Relaxed surfaces of Cu3Se4 (P-3m1)

Miller indices refer to the conventional cell with roughly a = 3.9 Å, c = 10.5 Å. A slab's termination, or an adsorbate's site, needn't be the most stable one. Unless it was free, the lattice is the bulk crystal's, which may come from another functional.

A (01-14) slab (15 Cu and 20 Se atoms), relaxed in r2SCAN+rVV10 with the first 7 atoms held:
35
Lattice="3.8778 0 0 0 17.2047 0 0 0 22.9946" pbc="T T F"
Se 1.939 6.863 11.267
Se 0 11.083 11.368
Cu 0 5.244 11.497
Cu 1.939 12.382 11.535
Cu 1.939 15.311 11.459
Se 0 16.61 11.627
Se 1.939 3.626 11.728
Se 1.939 16.727 6.587
Se 1.939 1.947 6.947
Se 0 5.56 7.204
Se 0 10.966 7.229
Cu 0 0.565 7.404
Cu 1.939 6.617 7.944
Cu 1.939 11.61 8.262
Cu 0 12.856 8.864
Se 0 4.218 9.159
Cu 0 9.832 9.325
Cu 1.939 2.554 9.428
Se 1.939 8.406 9.423
Se 1.939 13.943 9.486
Se 0 1.033 9.851
Se 0 9.455 13.144
Se 1.939 13.75 13.509
Se 1.939 2.082 13.571
Cu 1.939 7.934 13.567
Cu 0 0.656 13.67
Se 0 6.27 13.835
Cu 0 14.837 14.131
Cu 1.939 16.083 14.733
Cu 1.939 3.871 15.05
Cu 0 9.923 15.591
Se 0 4.928 15.791
Se 0 16.727 15.765
Se 1.939 8.542 16.048
Se 1.939 10.966 16.407

A (01-13) slab (15 Cu and 20 Se atoms), relaxed in r2SCAN+rVV10 with the first 11 atoms held:
35
Lattice="3.8778 0 0 -1.9389 14.7328 0 0 0 26.0501" pbc="T T F"
Se 0 5.798 11.278
Cu 1.939 7.06 11.629
Cu 1.939 9.969 11.971
Se 0 11.232 12.322
Se 0 0.662 13.023
Cu 1.939 2.297 13.025
Se 0 3.931 13.027
Se 1.939 8.094 13.728
Cu 0 9.356 14.079
Cu 0 12.266 14.421
Se 1.939 13.528 14.772
Se 0 6.26 7.228
Se 1.939 12.244 7.25
Se 1.939 14.548 8.045
Cu 0 13.101 8.288
Cu 1.939 6.572 8.417
Se 1.939 3.339 8.905
Cu 0 4.738 9.11
Cu 0 7.813 9.134
Se 1.939 8.858 9.88
Cu 0 0.01 10.578
Se 1.939 1.702 10.581
Se 0 13.167 10.747
Se 1.939 6.158 15.303
Se 1.939 2.891 15.469
Cu 0 4.583 15.472
Se 0 10.468 16.171
Cu 1.939 11.513 16.916
Cu 1.939 14.587 16.94
Se 1.939 1.254 17.145
Cu 0 12.754 17.633
Cu 1.939 6.225 17.762
Se 0 4.778 18.005
Se 0 7.081 18.8
Se 1.939 13.066 18.822

A (0001) slab (3 Cu and 4 Se atoms), relaxed in r2SCAN+rVV10 with the first 3 atoms held:
7
Lattice="3.8778 0 0 -1.9389 3.3583 0 0 0 22.3317" pbc="T T F"
Cu 0 2.239 9.64
Se 1.939 1.119 10.321
Se 1.939 1.119 12.879
Se 0 2.239 7.15
Cu 1.939 1.119 7.717
Cu 0 0 14.099
Se 0 2.239 15.243

A (01-12) slab (24 Cu and 32 Se atoms), relaxed in r2SCAN+rVV10 with the first 18 atoms held:
56
Lattice="7.7556 0 0 0 12.6753 0 0 0 25.5322" pbc="T T F"
Se 0 10.682 10.955
Se 3.878 10.682 10.955
Se 1.939 7.332 11.729
Se 5.817 7.332 11.729
Cu 0 8.502 12.317
Cu 3.878 8.502 12.317
Se 1.939 1.956 12.448
Se 5.817 1.956 12.448
Cu 0 3.559 12.766
Cu 3.878 3.559 12.766
Se 1.939 5.163 13.084
Se 5.817 5.163 13.084
Cu 0 11.291 13.215
Cu 3.878 11.291 13.215
Se 1.939 12.462 13.803
Se 5.817 12.462 13.803
Se 0 9.111 14.577
Se 3.878 9.111 14.577
Se 3.878 0.409 7.269
Se 2.126 1.982 7.501
Se 5.63 1.982 7.501
Cu 0 1.068 7.589
Se 1.914 8.683 7.872
Se 5.841 8.683 7.872
Se 3.878 5.342 8.875
Se 0 5.558 8.892
Cu 3.878 8.671 9.068
Cu 0 8.376 9.157
Cu 2.025 6.749 9.377
Cu 5.731 6.749 9.377
Se 0 0.351 9.833
Cu 1.846 2.032 9.926
Cu 5.909 2.032 9.926
Cu 1.934 9.789 10.003
Cu 5.822 9.789 10.003
Se 3.878 3.419 10.284
Se 0 3.664 10.275
Se 0 3.699 15.248
Se 3.878 3.454 15.257
Cu 1.944 10.004 15.529
Cu 5.811 10.004 15.529
Cu 2.031 5.086 15.606
Cu 5.724 5.086 15.606
Se 3.878 6.767 15.699
Cu 1.853 0.369 16.155
Cu 5.902 0.369 16.155
Cu 3.878 11.418 16.376
Cu 0 11.123 16.464
Se 3.878 1.56 16.64
Se 0 1.776 16.657
Se 1.963 11.11 17.66
Se 5.792 11.11 17.66
Cu 3.878 6.05 17.943
Se 1.752 5.136 18.031
Se 6.003 5.136 18.031
Se 0 6.71 18.263
